Relaxed structures: Im-3m Fe(110) on Fd-3m C(110)

3 cells of Fe(110) on 2 of C(110), with [1-1-1] along [1-10]; the film is strained by +1.8% and +1.8% in the plane and −2.0% along its normal. The learned potential PET-MAD placed the film on the substrate, for up to three pairs of terminations. DFT then relaxed up to 6 Å on each side of the interface, with the rest of the substrate held and the rest of the film rigid, and the same atoms of each slab alone.

The strained slab of Im-3m Fe(110) alone (Fe18), relaxed in r2SCAN+rVV10:
18
Lattice="2.5165 0 0 0 7.1176 0 0 0 23.04" pbc="T T F"
Fe 1.051 1.621 6.584
Fe 1.89 3.994 6.584
Fe 0.212 6.367 6.584
Fe 1.89 0.435 8.539
Fe 0.212 2.808 8.539
Fe 1.051 5.18 8.539
Fe 1.051 1.621 10.528
Fe 1.89 3.994 10.528
Fe 0.212 6.367 10.528
Fe 1.89 0.435 12.51
Fe 0.212 2.808 12.51
Fe 1.051 5.18 12.51
Fe 1.051 1.621 14.489
Fe 1.89 3.994 14.489
Fe 0.212 6.367 14.489
Fe 1.89 0.435 16.468
Fe 0.212 2.808 16.468
Fe 1.051 5.18 16.468
